Relaxed structures: F-43m ErNiSb(110) on I-42d ZnSiAs2(110)

3 cells of ErNiSb(110) on 2 of ZnSiAs2(110), with [1-1-2] along [1-10]; the film is strained by +3.3% and +0.7% in the plane and −1.2% along its normal. The learned potential PET-MAD placed the film on the substrate, for up to three pairs of terminations. DFT then relaxed up to 6 Å on each side of the interface, with the rest of the substrate held and the rest of the film rigid, and the same atoms of each slab alone.

The interface (48 As, 30 Er, 30 Ni, 30 Sb, 24 Si and 24 Zn atoms), relaxed in r2SCAN+rVV10:
186
Lattice="4.6433 6.4012 0 -8.8246 6.4012 0 0 0 57.6" pbc="T T F"
As -5.364 3.942 6.691
As 1.37 3.942 6.691
As -3.099 6.998 6.996
As 3.635 6.998 6.996
Zn -0.705 3.013 7.49
Si -5.171 6.024 7.513
Si 1.563 6.024 7.513
Zn -2.796 9.414 7.49
Zn -4.47 3.272 8.934
Zn 2.264 3.272 8.934
Si -8.789 6.389 9.022
Si -2.055 6.389 9.022
As -6.554 7.196 8.986
As 0.18 7.195 8.986
As -2.142 4.024 9.128
As -4.233 10.425 9.128
As -1.049 0.818 10.98
Si -1.048 3.183 11.041
Zn -5.44 6.41 11.045
Zn 1.294 6.41 11.045
As -3.14 7.219 10.98
Si -3.139 9.584 11.041
As 1.19 3.961 11.058
As -0.901 10.363 11.058
Zn 0 0 13.004
Si -4.412 3.201 13.004
Si 2.322 3.201 13.004
As -2.178 3.96 12.954
Zn -2.091 6.401 13.004
As -4.268 10.362 12.954
As -6.531 7.242 13.054
As 0.202 7.242 13.054
As -5.486 4.041 14.931
As 1.248 4.041 14.931
Zn -1.045 3.201 14.981
Si -5.458 6.401 14.981
Si 1.276 6.401 14.981
As -3.223 7.161 15.031
As 3.511 7.161 15.031
Zn -3.136 9.602 14.981
As -6.59 7.161 16.908
As 0.144 7.161 16.908
Si 0 0 16.958
Zn -4.412 3.201 16.958
Zn 2.322 3.201 16.958
As -2.119 4.041 17.008
Si -2.091 6.401 16.958
As -4.21 10.442 17.008
As -1.074 0.841 18.885
Si -1.045 3.201 18.935
Zn -5.458 6.401 18.935
Zn 1.276 6.401 18.935
As -3.164 7.242 18.885
Si -3.136 9.602 18.935
As 1.189 3.96 18.985
As -0.901 10.362 18.985
Zn 0 0 20.912
Si -4.412 3.201 20.912
Si 2.322 3.201 20.912
As -2.178 3.96 20.862
Zn -2.091 6.401 20.912
As -4.268 10.362 20.862
As -6.531 7.242 20.962
As 0.202 7.242 20.962
As -5.486 4.041 22.839
As 1.248 4.041 22.839
Zn -1.045 3.201 22.889
Si -5.458 6.401 22.889
Si 1.276 6.401 22.889
As -3.223 7.161 22.939
As 3.511 7.161 22.939
Zn -3.136 9.602 22.889
Zn -4.348 3.187 24.843
As -6.641 7.171 24.817
As 0.134 7.164 24.826
As -4.308 10.436 24.786
Zn 2.237 3.217 24.911
Si -2.104 6.347 24.865
Si 4.601 6.394 24.878
As -2.064 3.994 24.976
Si -3.156 9.496 26.572
As -3.265 7.15 26.754
As -0.969 10.321 26.824
As -1.035 0.85 26.881
As 1.199 4.101 26.937
Zn -5.625 6.387 26.877
Zn 1.225 6.525 26.934
Si -0.988 3.222 26.965
As -4.068 10.413 28.482
Zn -8.287 6.448 28.586
Zn -2.274 6.208 28.836
Si -6.316 9.838 28.798
As -2.191 3.755 28.914
As -0.065 7.267 28.898
As -6.089 7.54 29.063
Si -0.75 9.633 29.057
Er -3.677 8.887 30.849
Er 0.651 2.489 30.872
Ni 2.803 4.263 30.997
Ni -1.249 10.524 31.01
Sb 0.652 5.719 31.127
Er 0.987 8.959 31.087
Ni -1.434 4.214 31.177
Sb -3.699 5.763 31.15
Sb -3.63 12.071 31.222
Sb -5.94 9.04 33.146
Ni 0.622 1.018 33.205
Sb -1.511 2.635 33.25
Er -5.968 5.839 33.223
Er 2.959 5.865 33.248
Ni 0.755 7.381 33.25
Ni -3.754 7.452 33.211
Sb -1.431 9.03 33.176
Er -1.515 5.863 33.313
Er 0.687 2.637 35.405
Ni -1.561 4.208 35.441
Ni 2.933 4.222 35.403
Sb -3.767 5.839 35.424
Sb 0.741 5.823 35.431
Er -3.675 9.049 35.38
Er 0.813 9.04 35.389
Ni -1.411 10.625 35.408
Sb -3.595 12.236 35.405
Ni 0.607 1.023 37.583
Sb -1.584 2.632 37.581
Er -5.991 5.845 37.583
Er -1.502 5.845 37.583
Er 2.987 5.845 37.583
Ni -3.729 7.424 37.583
Ni 0.761 7.424 37.583
Sb -5.92 9.033 37.581
Sb -1.43 9.033 37.581
Er 0.666 2.644 39.766
Ni -1.561 4.224 39.766
Ni 2.929 4.224 39.766
Sb -3.752 5.832 39.765
Sb 0.737 5.832 39.765
Er -3.67 9.046 39.766
Er 0.82 9.046 39.766
Ni -1.407 10.625 39.766
Sb -3.598 12.233 39.765
Ni 0.607 1.023 41.95
Sb -1.584 2.632 41.948
Er -5.991 5.845 41.949
Er -1.502 5.845 41.949
Er 2.987 5.845 41.949
Ni -3.729 7.424 41.95
Ni 0.761 7.424 41.95
Sb -5.92 9.033 41.948
Sb -1.43 9.033 41.948
Er 0.666 2.644 44.133
Ni -1.561 4.224 44.133
Ni 2.929 4.224 44.133
Sb -3.752 5.832 44.132
Sb 0.737 5.832 44.132
Er -3.67 9.046 44.133
Er 0.82 9.046 44.133
Ni -1.407 10.625 44.133
Sb -3.598 12.233 44.132
Ni 0.607 1.023 46.316
Sb -1.584 2.632 46.315
Er -5.991 5.845 46.316
Er -1.502 5.845 46.316
Er 2.987 5.845 46.316
Ni -3.729 7.424 46.316
Ni 0.761 7.424 46.316
Sb -5.92 9.033 46.315
Sb -1.43 9.033 46.315
Er 0.669 2.647 48.533
Ni -1.556 4.252 48.539
Ni 2.934 4.252 48.539
Er -3.666 9.048 48.533
Er 0.823 9.049 48.533
Ni -1.402 10.653 48.539
Sb -3.753 5.824 48.554
Sb 0.736 5.824 48.554
Sb -3.6 12.225 48.554
Ni 0.619 1.089 50.57
Ni -3.717 7.49 50.57
Ni 0.773 7.49 50.57
Sb -1.597 2.564 50.822
Er -5.989 5.795 50.763
Er -1.5 5.795 50.763
Er 2.989 5.795 50.763
Sb -5.933 8.965 50.822
Sb -1.443 8.965 50.822

The strained slab of F-43m ErNiSb(110) alone (30 Er, 30 Ni and 30 Sb atoms), relaxed in r2SCAN+rVV10:
90
Lattice="4.6433 6.4012 0 -8.8246 6.4012 0 0 0 33.6" pbc="T T F"
Sb -3.836 5.784 6.927
Sb 0.654 5.784 6.927
Sb -3.682 12.185 6.928
Er 0.593 2.628 7.037
Er -3.742 9.03 7.037
Er 0.747 9.03 7.037
Ni -1.627 4.241 7.209
Ni 2.863 4.241 7.209
Ni -1.472 10.642 7.209
Ni 0.546 1.084 9.178
Sb -1.656 2.605 9.169
Er -6.059 5.844 9.167
Er -1.569 5.844 9.167
Er 2.92 5.844 9.167
Ni -3.79 7.485 9.178
Ni 0.7 7.485 9.178
Sb -5.991 9.006 9.169
Sb -1.502 9.006 9.169
Er 0.593 2.644 11.357
Ni -1.633 4.207 11.366
Ni 2.857 4.206 11.366
Sb -3.822 5.83 11.358
Sb 0.667 5.83 11.358
Er -3.742 9.045 11.357
Er 0.747 9.046 11.357
Ni -1.479 10.608 11.366
Sb -3.668 12.231 11.358
Ni 0.536 1.013 13.537
Sb -1.655 2.621 13.535
Er -6.062 5.835 13.536
Er -1.573 5.835 13.536
Er 2.916 5.835 13.536
Ni -3.8 7.414 13.537
Ni 0.69 7.414 13.537
Sb -5.991 9.022 13.535
Sb -1.502 9.022 13.535
Er 0.595 2.634 15.72
Ni -1.632 4.213 15.72
Ni 2.857 4.213 15.72
Sb -3.823 5.822 15.719
Sb 0.666 5.822 15.719
Er -3.741 9.035 15.72
Er 0.749 9.035 15.72
Ni -1.478 10.614 15.72
Sb -3.669 12.223 15.719
Ni 0.536 1.013 17.903
Sb -1.655 2.621 17.902
Er -6.062 5.835 17.903
Er -1.573 5.835 17.903
Er 2.916 5.835 17.903
Ni -3.8 7.414 17.903
Ni 0.69 7.414 17.903
Sb -5.991 9.022 17.902
Sb -1.502 9.022 17.902
Er 0.595 2.634 20.087
Ni -1.632 4.213 20.087
Ni 2.857 4.213 20.087
Sb -3.823 5.822 20.085
Sb 0.666 5.822 20.085
Er -3.741 9.035 20.087
Er 0.749 9.035 20.087
Ni -1.478 10.614 20.087
Sb -3.669 12.223 20.085
Ni 0.536 1.013 22.27
Sb -1.655 2.621 22.269
Er -6.062 5.835 22.27
Er -1.573 5.835 22.27
Er 2.916 5.835 22.27
Ni -3.8 7.414 22.27
Ni 0.69 7.414 22.27
Sb -5.991 9.022 22.269
Sb -1.502 9.022 22.269
Er 0.598 2.637 24.487
Ni -1.627 4.242 24.493
Ni 2.862 4.242 24.493
Sb -3.825 5.814 24.508
Sb 0.665 5.813 24.508
Er -3.737 9.038 24.487
Er 0.752 9.038 24.487
Ni -1.473 10.643 24.493
Sb -3.671 12.215 24.508
Ni 0.547 1.078 26.524
Ni -3.788 7.479 26.524
Ni 0.701 7.479 26.524
Er -6.061 5.785 26.716
Er -1.571 5.785 26.716
Er 2.918 5.785 26.716
Sb -1.669 2.553 26.776
Sb -6.004 8.955 26.776
Sb -1.515 8.955 26.776
